Relaxed crystal structures

Ba3Er4O9 (R32), relaxed in PBE:
{"group": "R32", "cell": {"a": 6.083, "c": 25.328}, "sites": [["Ba", "3a", 0, 0, 0], ["Ba", "6c", 0, 0, 0.4171], ["Er", "6c", 0, 0, 0.1564], ["Er", "6c", 0, 0, 0.2817], ["O", "9d", 0.5615, 0, 0], ["O", "18f", 0.0138, 0.4483, 0.4439]]}

Ba2Au2O5 (P42/m), relaxed in PBE:
{"group": "P4_2/m", "cell": {"a": 7.487, "c": 5.737}, "sites": [["Ba", "4j", 0.2572, 0.071, 0], ["Au", "4j", 0.3279, 0.5749, 0], ["O", "8k", 0.2413, 0.4008, 0.2526], ["O", "2e", 0, 0, 0.25]]}
